Relaxed structures from a DFT study of interstitial O in amorphous In-Ga oxide (In:Ga = 1:5)

They can include metastable forms and reference structures, such as a clean host or a free molecule. Learned potentials proposed many of the starting structures, and made any amorphous part.

A periodic cell (Ga60In12O109, charge -2), relaxed in HSE06:
181
Lattice="12.9709 0 0 0 12.9709 0 0 0 12.9709" pbc="T T T"
O 8.38 0.261 0.045
O 5.833 1.756 0.052
O 7.502 8.253 0.122
O 5.785 10.974 0.059
O 2.1 7.949 0.178
O 9.223 10.66 0.21
Ga 6.486 12.844 0.181
Ga 3.941 1.396 0.339
Ga 0.277 2.988 0.326
O 6.09 5.223 0.356
O 12.865 6.179 0.386
Ga 11.821 7.678 0.358
O 12.531 9.363 0.394
O 0.234 11.726 0.534
Ga 9.049 1.95 0.575
O 1.754 4.022 0.602
Ga 4.574 6.292 0.563
Ga 1.21 0.273 0.744
O 10.231 5.41 0.68
O 2.977 12.921 0.785
O 7.996 3.371 1.079
O 11.996 3.627 1.537
O 2.901 6.002 1.5
In 5.954 3.411 1.581
Ga 4.989 10.953 1.717
O 0.336 1.516 1.755
O 3.903 2.486 1.836
Ga 11.925 5.449 1.936
Ga 0.014 10.44 1.949
O 5.561 12.725 1.871
Ga 9.585 10.688 2.002
O 5.093 7.399 2.109
O 9.911 1.726 2.206
Ga 2.926 4.143 2.163
In 8.941 4.823 2.201
O 11.287 7.408 2.152
In 2.725 8.071 2.226
In 7.017 8.256 2.246
O 3.477 10.138 2.428
Ga 11.759 2.099 2.607
O 4.729 4.717 2.718
O 11.282 10.768 2.687
O 8.313 6.702 2.774
O 0.894 9.008 2.825
O 8.94 9.18 2.786
O 6.302 10.164 2.795
O 8.716 12.018 3.003
O 0.363 6.039 3.132
O 0.976 11.692 3.085
O 6.413 2.229 3.239
In 4.854 0.94 3.45
O 10.642 5.16 3.459
Ga 9.859 7.647 3.499
O 11.473 0.453 3.589
Ga 12.766 7.746 3.635
Ga 9.64 0.518 3.71
Ga 4.831 6.325 3.721
Ga 2.564 11.044 3.773
O 2.172 4.039 3.948
Ga 7.252 11.252 3.913
O 7.797 4.484 4.033
O 3.108 6.985 4.004
Ga 0.134 12.925 4.175
O 12.149 2.88 4.284
O 3.546 12.508 4.286
O 1.345 1.254 4.505
O 11.303 8.483 4.459
Ga 1.659 5.828 4.562
O 6.341 7.466 4.567
Ga 7.301 2.877 4.656
O 6.324 12.651 4.686
In 10.974 10.482 4.765
O 8.758 1.667 4.872
Ga 11.329 4.37 4.934
Ga 7.625 6.123 4.884
O 3.953 2.116 5.022
Ga 0.904 2.988 5.036
O 9.23 7.023 5.222
O 5.053 5.292 5.315
O 0.725 7.307 5.277
O 7.8 10.251 5.361
Ga 3.866 3.871 5.517
O 2.178 10.349 5.457
O 12.423 11.803 5.534
Ga 2.861 0.704 5.638
O 9.758 12.281 5.617
O 0.015 4.788 5.702
O 2.563 5.2 6.211
In 6.626 8.804 6.317
Ga 5.712 12.14 6.34
Ga 8.059 0.946 6.431
O 6.726 2.301 6.356
O 5.178 10.37 6.433
O 10.345 4.235 6.541
Ga 1.384 8.264 6.644
O 10.263 9.856 6.614
O 7.79 5.567 6.677
O 1.633 12.836 6.706
O 1.565 2.637 6.798
O 3.208 8.223 6.81
Ga 3.459 10.041 6.805
Ga 0.832 11.168 6.832
Ga 9.581 6.081 6.889
O 12.964 9.448 6.9
Ga 8.738 10.971 6.913
Ga 11.118 12.656 6.894
O 4.27 0.077 6.977
O 11.65 1.47 7.038
In 4.191 6.383 7.01
O 11.319 6.799 7.052
O 7.346 12.421 7.221
Ga 12.843 5.794 7.257
Ga 11.37 8.609 7.342
O 4.347 3.72 7.396
Ga 10.468 2.736 7.645
O 5.872 7.416 7.651
O 9.029 1.527 7.879
Ga 5.871 2.892 7.932
In 0.6 1.111 7.999
O 7.743 9.768 7.966
In 2.3 4.085 8.142
O 0.916 7.124 8.064
O 2.189 10.479 8.062
O 12.531 12.036 8.069
O 9.897 11.95 8.27
O 0.104 4.603 8.631
In 7.175 6.133 8.633
O 9.177 6.699 8.682
Ga 3.963 0.245 8.801
O 7.141 3.981 8.787
O 3.321 5.833 8.856
O 5.255 1.57 9.126
O 11.166 8.814 9.185
O 2.304 0.827 9.294
Ga 8.903 0.288 9.397
In 11.556 10.882 9.442
O 10.288 3.157 9.45
Ga 2.045 6.934 9.556
O 4.069 11.565 9.603
Ga 7.695 10.074 9.736
O 12.872 1.765 9.831
Ga 8.461 3.263 9.891
Ga 2.426 10.477 9.927
O 2.227 3.571 10.144
Ga 10.163 7.482 10.128
O 2.684 8.534 10.142
O 7.751 1.625 10.31
Ga 12.701 5.06 10.398
O 8.31 11.702 10.403
O 0.609 10.682 10.48
O 6.583 6.536 10.638
O 8.633 8.732 10.621
O 6.094 9.698 10.597
O 10.289 0.49 10.667
Ga 1.686 1.85 10.707
O 10.992 5.806 10.66
Ga 11.312 2.109 10.774
Ga 5.925 1.713 10.915
O 5.551 3.637 10.99
O 1.082 6.182 10.951
Ga 3.695 3.899 11.233
O 8.467 4.51 11.261
Ga 4.987 11.151 11.26
O 11.053 11.069 11.413
O 5.725 12.876 11.398
O 12.278 3.727 11.636
Ga 6.71 4.968 11.629
Ga 6.38 8.136 11.59
O 3.463 2.073 11.687
O 3.283 10.464 11.714
Ga 9.493 12.102 11.847
Ga 3.2 8.648 11.922
Ga 10.313 4.59 12.04
O 3.515 5.484 12.074
O 10.514 7.96 12.076
Ga 12.739 10.67 12.093
O 10.158 2.653 12.248
O 0.8 1.455 12.276
O 4.779 7.865 12.441
Ga 9.051 8.971 12.429
Ga 1.732 5.957 12.88
